Relaxed structures from a DFT study of a Si dangling bond (backed by two Si and one O) near the interface of HfO2/SiO2 on Si(001) (model 2)

They can include metastable forms and reference structures, such as a clean host or a free molecule. Learned potentials proposed many of the starting structures, and made any amorphous part.

A periodic cell (H7Hf66O260Si244, charge -1), relaxed in HSE06:
577
Lattice="10.8885 10.8885 0 -10.8885 10.8885 0 -0.2638 -0.329 39.0348" pbc="T T T"
O -2.935 7.976 0.211
O 7.954 7.976 0.211
O 2.735 8.065 0.28
O 2.735 18.953 0.28
O -8.213 13.459 0.369
O 2.675 13.459 0.37
Si 1.647 6.891 0.62
Si -1.869 9.168 0.574
Si 9.02 9.168 0.573
Si 1.648 17.78 0.621
Si -1.914 3.431 0.75
Si -4.05 6.876 0.687
Si 6.838 6.876 0.686
Si -9.305 12.309 0.745
Si 1.584 12.309 0.745
Si -3.528 12.509 0.661
Si 7.36 12.509 0.661
Si -1.914 14.32 0.75
Si -7.047 9.181 0.757
Si 3.842 9.181 0.757
Si -7.135 14.594 0.817
Si 3.753 14.595 0.818
Si -0.116 8.017 1.757
Si -0.115 18.906 1.757
Si -2.863 5.234 1.924
Si -5.42 13.4 1.874
Si 5.469 13.4 1.874
Si -2.863 16.123 1.924
Si -0.112 2.522 1.973
Si -0.112 13.411 1.974
Si 2.619 5.305 2.082
Si -5.523 8.023 2.094
Si 5.366 8.023 2.093
Si -8.218 10.72 2.052
Si -2.797 10.749 2.057
Si 2.671 10.72 2.053
Si 8.092 10.749 2.057
Si 2.62 16.194 2.082
Si -1.426 6.627 3.211
Si -1.426 17.516 3.211
Si 1.216 9.334 3.272
Si -6.793 12.08 3.321
Si 4.096 12.079 3.321
Si -4.194 14.8 3.333
Si 6.695 14.8 3.333
Si 1.216 20.224 3.273
Si 1.21 3.934 3.353
Si 4.023 6.62 3.414
Si -4.191 9.423 3.409
Si 6.698 9.423 3.408
Si -1.367 12.025 3.398
Si 9.522 12.025 3.398
Si 1.209 14.822 3.353
Si 4.023 17.509 3.416
Si -2.774 7.99 4.638
Si -8.222 13.452 4.642
Si 2.668 13.452 4.641
Si -2.774 18.88 4.638
Si -0.127 5.302 4.688
Si 2.602 8.003 4.669
Si -0.047 10.667 4.739
Si -2.791 13.434 4.667
Si 8.099 13.433 4.667
Si -5.524 16.131 4.739
Si 5.365 16.13 4.739
Si -0.127 16.192 4.688
Si 2.601 18.892 4.67
Si -0.047 21.556 4.74
Si -5.541 10.743 4.772
Si 5.349 10.743 4.772
Si -1.459 3.916 6.043
Si -4.14 6.633 6.026
Si 1.265 6.638 6.038
Si -9.559 12.07 6.024
Si 1.329 12.069 6.022
Si -1.461 14.806 6.042
Si -4.14 17.521 6.024
Si 1.263 17.528 6.039
Si -1.44 9.326 6.063
Si -6.929 9.353 6.057
Si 3.961 9.352 6.056
Si -4.146 12.102 6.067
Si 6.744 12.101 6.068
Si -6.9 14.789 6.074
Si 3.989 14.789 6.074
Si -1.44 20.215 6.064
Si -0.059 2.543 7.366
Si -2.809 5.275 7.408
Si 2.624 5.282 7.406
Si -5.536 7.979 7.378
Si -0.078 7.976 7.423
Si 5.356 7.98 7.379
Si -8.254 10.717 7.43
Si -2.805 10.711 7.405
Si 2.637 10.718 7.427
Si 8.086 10.713 7.407
Si -5.508 13.449 7.428
Si -0.059 13.433 7.362
Si 5.382 13.449 7.427
Si -2.807 16.167 7.408
Si 2.625 16.172 7.405
Si -0.077 18.868 7.425
Si -4.175 9.333 8.742
Si 6.719 9.331 8.743
Si -1.428 12.085 8.736
Si 9.463 12.082 8.742
Si 1.272 14.799 8.747
Si 1.275 3.907 8.75
Si -1.444 6.617 8.768
Si 3.996 6.636 8.768
Si 1.273 9.348 8.778
Si -6.868 12.071 8.755
Si 4.024 12.068 8.753
Si -4.154 14.823 8.789
Si 6.737 14.819 8.792
Si -1.446 17.511 8.768
Si 3.991 17.528 8.771
Si 1.27 20.239 8.784
Si -0.105 5.242 10.118
Si -2.813 7.976 10.113
Si -5.528 10.69 10.098
Si -0.127 10.687 10.107
Si 5.374 10.697 10.097
Si -8.228 13.442 10.088
Si 2.665 13.447 10.078
Si -2.744 13.471 10.123
Si 8.144 13.468 10.129
Si -0.096 16.145 10.116
Si -5.531 16.174 10.141
Si 5.354 16.172 10.136
Si -2.803 18.874 10.121
Si -0.128 21.576 10.119
Si 2.644 8.003 10.151
Si 2.64 18.892 10.156
Si 6.78 12.047 11.394
Si -9.62 12.072 11.378
Si -4.124 12.058 11.379
Si 1.269 12.074 11.361
Si -4.159 6.633 11.495
Si 1.234 6.615 11.453
Si -1.489 9.334 11.503
Si -6.877 9.377 11.517
Si 4.03 9.37 11.505
Si -6.872 14.783 11.48
Si 4.016 14.782 11.479
Si -4.153 17.527 11.496
Si 1.224 17.519 11.468
Si -1.487 20.226 11.522
Si -1.404 3.922 11.573
Si -1.411 14.83 11.559
Si 5.454 13.381 12.747
Si 0.006 2.48 12.839
Si 2.604 5.263 12.787
Si -8.33 10.748 12.782
Si -2.856 10.738 12.832
Si 2.591 10.771 12.754
Si -5.443 13.377 12.757
Si 0.029 13.405 12.809
Si 2.608 16.16 12.778
Si -2.842 5.282 12.915
Si -0.146 7.936 12.85
Si -5.472 8.025 12.863
Si 5.435 8.036 12.873
Si 8.07 10.763 12.863
Si -2.829 16.189 12.925
Si -0.123 18.86 12.879
Si 4.013 6.618 14.078
Si 1.264 9.353 14.077
Si -6.927 12.131 14.069
Si -1.394 12.065 14.102
Si 3.98 12.135 14.074
Si 3.991 17.518 14.088
Si 1.379 3.831 14.221
Si 9.594 11.963 14.188
Si -4.153 14.7 14.221
Si 1.385 14.738 14.225
Si 6.748 14.676 14.229
Si 1.172 20.335 14.16
Si -1.543 6.677 14.341
Si -4.228 9.475 14.306
Si 6.689 9.481 14.312
Si -1.536 17.594 14.348
Si -8.123 8.201 15.322
Si 2.815 8.164 15.348
Si -5.927 15.774 15.298
Si 4.974 15.782 15.285
Si -0.35 4.912 15.365
Si -0.237 10.529 15.42
Si -7.496 13.992 15.407
Si 3.406 14 15.404
Si -0.349 15.825 15.362
Si -2.468 2.608 15.506
Si -6.023 10.534 15.52
Si 4.89 10.531 15.519
Si -2.504 13.548 15.526
Si -2.605 8.454 15.674
Si 8.315 8.485 15.704
Si -0.111 21.528 15.803
O -1.464 3.846 15.882
O -7.013 9.284 15.871
O 3.875 9.292 15.88
O -1.457 14.743 15.884
O -1.355 9.461 15.993
O -1.343 20.356 16.044
O 2.093 7.461 16.628
H 0.411 11.162 16.602
O 2.101 18.343 16.616
H 5.27 5.241 16.712
O 0.415 5.354 16.714
H 5.272 16.126 16.705
O 0.422 16.239 16.716
O -2.828 12.784 16.933
O 8.035 12.79 16.932
O -5.831 11.275 16.973
O 5.06 11.275 16.972
O -7.083 13.595 16.978
O 3.806 13.59 16.976
O -3.311 8.316 17.17
O 7.555 8.312 17.179
Si 1.184 6.481 17.506
Si 1.189 17.377 17.499
Si -6.239 12.56 17.884
Si 4.656 12.559 17.884
O 0.035 7.379 18.2
O 0.035 18.267 18.195
Si -3.278 12.34 18.423
Si 7.614 12.339 18.421
O 2.119 5.632 18.53
O -3.299 10.702 18.499
O 7.59 10.701 18.513
O 2.12 16.527 18.529
Si -3.309 9.092 18.595
Si 7.576 9.091 18.6
O -4.802 12.936 18.583
O 6.083 12.928 18.598
O -6.977 7.409 19.074
O 3.913 7.398 19.072
O -7.29 12.371 19.134
O 3.589 12.361 19.124
O -2.013 8.577 19.44
O -6.754 9.943 19.393
O 4.114 9.932 19.387
O -2.247 2.025 19.546
O -4.567 8.544 19.495
O 6.314 8.55 19.506
O -2.245 12.909 19.544
O -2.027 19.442 19.455
Si -0.541 7.902 19.595
Si -0.54 18.791 19.587
Si 3.065 6.169 19.702
Si 3.067 17.064 19.699
Si -6.14 8.536 19.864
Si 4.742 8.532 19.863
Si -7.261 11.211 20.222
Si 3.627 11.207 20.218
O 4.152 5.137 20.263
O 0.559 8.785 20.311
O 4.157 16.033 20.259
O 0.555 19.673 20.314
O -0.917 6.594 20.547
O -0.905 17.479 20.539
O -0.417 3.782 20.583
O -0.414 14.665 20.582
O -4.131 16.686 20.75
Si -1.245 2.378 20.797
O -4.126 5.796 20.759
Si -1.243 13.265 20.799
O 2.017 6.57 20.904
O 2.023 17.462 20.906
O -0.163 1.135 20.997
O -8.664 10.77 20.954
O 2.224 10.773 20.957
O -0.163 12.018 20.989
Si -5.482 15.987 21.278
Si 5.406 15.99 21.28
O -6.645 8.365 21.417
O 4.231 8.361 21.414
O -6.304 11.558 21.463
O 4.593 11.553 21.451
Hf -2.637 17.62 21.626
Hf -2.638 6.722 21.65
Hf 1.96 8.506 21.714
O -5.306 14.444 21.677
O 5.574 14.445 21.679
Hf 1.961 19.397 21.709
Hf 0.231 5.239 21.813
O -3.899 10.482 21.778
O 6.996 10.484 21.791
Hf 0.229 16.131 21.809
Si -9.877 11.429 21.919
Si 1.01 11.429 21.92
O -2.106 2.427 22.182
O -2.103 13.309 22.183
O -1.801 8.665 22.282
O -1.802 19.557 22.292
Si -5.225 11.101 22.53
Si 5.661 11.096 22.531
O -4.084 7.941 22.622
O 6.8 7.937 22.614
Si -3.223 9.341 22.716
Si 7.661 9.334 22.725
O -10.203 10.017 22.705
O 0.684 10.018 22.704
O -1.723 16.351 22.741
O -1.718 5.454 22.76
O -5.819 5.739 22.797
O 5.068 5.735 22.795
O -9.245 12.48 22.925
O 1.636 12.486 22.922
O 0.571 7.353 22.977
O 0.574 18.24 22.975
O -0.023 3.747 23.097
O 2.028 5.018 23.13
O -0.029 14.646 23.101
O 2.029 15.906 23.128
O -7.978 8.179 23.518
O 2.908 8.176 23.52
O -4.861 12.37 23.485
O 6.017 12.366 23.489
Hf -5.977 7.726 23.619
Hf 4.911 7.725 23.618
Hf -5.495 14.445 23.611
Hf 5.391 14.443 23.613
O -5.555 9.961 23.663
O 5.32 9.953 23.655
Hf -1.789 3.317 23.916
Hf -1.791 14.204 23.918
Hf -0.494 8.841 24.03
Hf -0.487 19.725 24.028
Hf 1.604 3.192 24.127
Hf 1.6 14.085 24.128
O -2.873 9.978 24.162
O 7.991 9.959 24.181
O -3.701 3.976 24.276
O -7.213 13.719 24.324
O 3.672 13.719 24.326
O -3.699 14.868 24.276
Hf 1.963 6.553 24.468
Hf 1.965 17.442 24.465
O -1.921 7.705 24.969
O -1.915 18.589 24.968
O -0.141 2.408 25.21
O 3.818 6.555 25.183
Hf -4.231 11.291 25.25
O -0.143 13.296 25.209
O 3.819 17.445 25.181
O -4.747 7.522 25.273
O 6.142 7.521 25.269
Hf 6.655 11.294 25.256
O -2.631 12.743 25.268
O 8.257 12.742 25.266
O 0.659 5.225 25.376
O 0.04 10.237 25.434
O 0.663 16.114 25.376
O 0.036 21.123 25.435
O 0.664 7.822 25.613
O 0.669 18.709 25.612
O -1.796 4.484 25.906
O -5.667 15.275 25.863
O 5.219 15.276 25.862
O -1.794 15.372 25.905
O 2.033 3.321 26.148
Hf -0.91 6.336 26.129
O 2.03 14.208 26.149
Hf -0.907 17.224 26.13
O -5.066 12.863 26.168
O 5.821 12.866 26.174
Hf -1.091 0.832 26.299
Hf -1.09 11.72 26.298
Hf -3.719 3.61 26.399
Hf -3.357 8.57 26.396
Hf 7.537 8.572 26.386
O -5.2 10.05 26.45
O 5.684 10.052 26.449
Hf -6.966 13.655 26.421
Hf 3.919 13.656 26.423
Hf -3.718 14.497 26.399
O -2.69 10.505 26.576
O 8.196 10.509 26.584
Hf -5.711 6.312 26.761
Hf 5.18 6.313 26.76
Hf 0.216 3.704 27.026
Hf 0.215 14.592 27.027
O -7.801 8.816 27.228
O 3.086 8.816 27.228
Hf -9.701 9.417 27.163
Hf 1.186 9.417 27.163
O -7.543 11.888 27.279
O 3.343 11.888 27.28
O -4.046 5.239 27.533
O -1.901 7.577 27.468
O -4.043 16.127 27.532
O -1.897 18.468 27.465
O -1.154 2.32 27.689
O -1.155 13.208 27.688
O -4.577 7.784 27.815
O 6.316 7.786 27.809
O 0.073 0.062 27.888
O -0.204 5.534 27.874
O 0.072 10.95 27.889
O -0.204 16.422 27.875
Hf -6.41 10.15 28.138
Hf 4.477 10.151 28.139
O 3.839 6.23 28.256
O -3.646 13.699 28.311
O 7.244 13.7 28.311
O -7.021 14.419 28.326
O 3.865 14.419 28.327
O 3.838 17.118 28.257
O 1.108 2.732 28.543
O 0.75 7.996 28.478
O 1.106 13.62 28.544
O 0.75 18.884 28.477
O -4.43 10.142 29.077
O 6.458 10.144 29.077
O -8.568 10.029 29.219
O 2.321 10.03 29.22
Hf -7.987 12.811 29.184
Hf 2.9 12.811 29.185
Hf -0.965 7.119 29.297
Hf -8.166 7.742 29.285
Hf 2.723 7.742 29.284
Hf -0.965 18.008 29.296
O -6.282 11.747 29.445
O 4.606 11.749 29.445
Hf -0.369 1.38 29.456
Hf -3.722 4.504 29.525
Hf -0.37 12.268 29.456
Hf -3.722 15.392 29.524
O -6.416 8.625 29.628
O 4.474 8.624 29.626
Hf -4.281 12.173 29.579
Hf 6.608 12.174 29.579
O -2.271 11.664 29.666
O 8.618 11.665 29.666
O -2.022 5.455 29.768
Hf -4.465 8.155 29.843
Hf 6.426 8.156 29.837
O -2.023 16.344 29.768
Hf 4.137 4.812 30.014
O -4.951 6.052 29.987
O 5.938 6.053 29.985
Hf 4.136 15.7 30.015
O -2.331 8.442 30.069
O -2.329 19.332 30.067
O -5.239 14.106 30.263
O 5.649 14.107 30.263
O 2.72 6.064 30.533
O -9.372 12.148 30.498
O 1.515 12.148 30.499
O 2.72 16.953 30.534
O 2.898 3.3 30.817
O -0.382 10.495 30.818
O 10.507 10.496 30.818
O 2.897 14.189 30.818
O -0.39 2.847 31.047
O -0.162 6.434 31.007
O -0.391 13.736 31.048
O -0.162 17.322 31.006
O 1.809 8.236 31.108
O 1.808 19.125 31.109
Hf -9.251 10.204 31.203
Hf 1.638 10.204 31.203
Hf -2.362 10.322 31.262
Hf 8.527 10.322 31.262
O -3.041 3.801 31.365
O -3.041 14.69 31.365
O -3.89 12.003 31.517
O 6.997 12.003 31.517
Hf -1.191 4.714 31.58
Hf -1.191 15.603 31.58
O -4.1 9.173 31.673
O 6.789 9.171 31.671
Hf 1.386 2.735 32.03
Hf 1.385 13.624 32.031
O -7.509 10.39 32.086
O 3.38 10.39 32.085
O -5.928 15.665 32.139
O 4.96 15.665 32.14
Hf 1.545 6.534 32.265
Hf -4.753 13.779 32.317
Hf 6.136 13.779 32.317
Hf 1.545 17.422 32.266
O 0.795 4.586 32.491
O 0.795 15.475 32.491
O -5.548 7.459 32.656
O 5.338 7.46 32.657
O -9.74 11.652 32.926
O 1.148 11.651 32.926
O -6.225 12.538 32.865
O 4.663 12.538 32.865
Si -4.706 8.76 33.133
Si 6.182 8.759 33.132
Si -6.152 6.026 33.182
Si 4.737 6.026 33.182
O -2.035 10.35 33.235
O 8.853 10.35 33.235
O -1.879 5.365 33.295
Si -6.69 11.061 33.287
Si 4.199 11.061 33.287
O -1.879 16.253 33.295
O 3.167 6.223 33.379
O 3.167 17.113 33.379
O 0.576 7.594 33.616
O 0.575 18.482 33.616
O -5.549 9.996 33.743
O 5.341 9.997 33.741
O -3.492 8.445 34.166
O 7.397 8.445 34.165
O -4.335 14.22 34.184
O 6.553 14.22 34.184
O 1.594 2.637 34.402
Si -9.202 11.834 34.444
Si 1.687 11.833 34.444
O 1.595 13.525 34.403
O -5.279 5.769 34.504
O 5.61 5.769 34.504
Si -2.342 9.541 34.605
Si 8.546 9.541 34.605
O -7.713 11.267 34.572
O 3.176 11.266 34.571
Si -1.648 5.144 34.864
Si -1.647 16.032 34.864
O -0.695 3.82 35.025
O -0.695 14.708 35.025
Si 0.03 7.643 35.115
Si 0.03 18.532 35.115
Si -4.496 4.546 35.212
O -0.978 8.908 35.228
Si -4.496 15.434 35.212
O -0.979 19.796 35.228
O -0.867 6.369 35.537
O -0.868 17.257 35.538
Si 0.802 3.574 35.552
O -10.113 11.297 35.649
O 0.776 11.297 35.65
Si 0.802 14.462 35.552
O -3.015 4.973 35.694
O -3.015 15.86 35.694
O 1.625 4.911 35.79
O -2.984 10.395 35.84
O 7.904 10.395 35.84
O 1.625 15.799 35.79
O 1.321 7.544 36.129
O 1.321 18.432 36.129
O -5.405 15.148 36.513
O 5.483 15.149 36.513
Si 1.926 6.175 36.775
Si 1.926 17.063 36.775
O 0.734 2.664 36.881
O 0.734 13.553 36.882
Si 0.244 1.123 37.015
O 3.543 6.177 36.959
Si 0.244 12.011 37.016
O 3.543 17.066 36.96
O -1.353 1.063 37.109
O -1.353 11.952 37.11
Si -2.534 10.859 37.318
Si 8.354 10.859 37.317
Si 4.686 5.184 37.567
Si 4.686 16.072 37.567
O -3.756 11.564 38.139
O 7.132 11.564 38.139
O 1.143 5.89 38.178
O -1.901 9.634 38.193
O 8.987 9.634 38.193
O 1.143 16.779 38.179
O -10.017 11.343 38.334
O 0.872 11.343 38.334
H -1.805 3.486 38.398
O -5.126 6.057 38.397
O 5.763 6.057 38.396
H -1.805 14.374 38.398
O 3.951 4.109 38.495
O 3.951 14.997 38.495
H -6.684 9.444 38.581
H 4.204 9.444 38.58
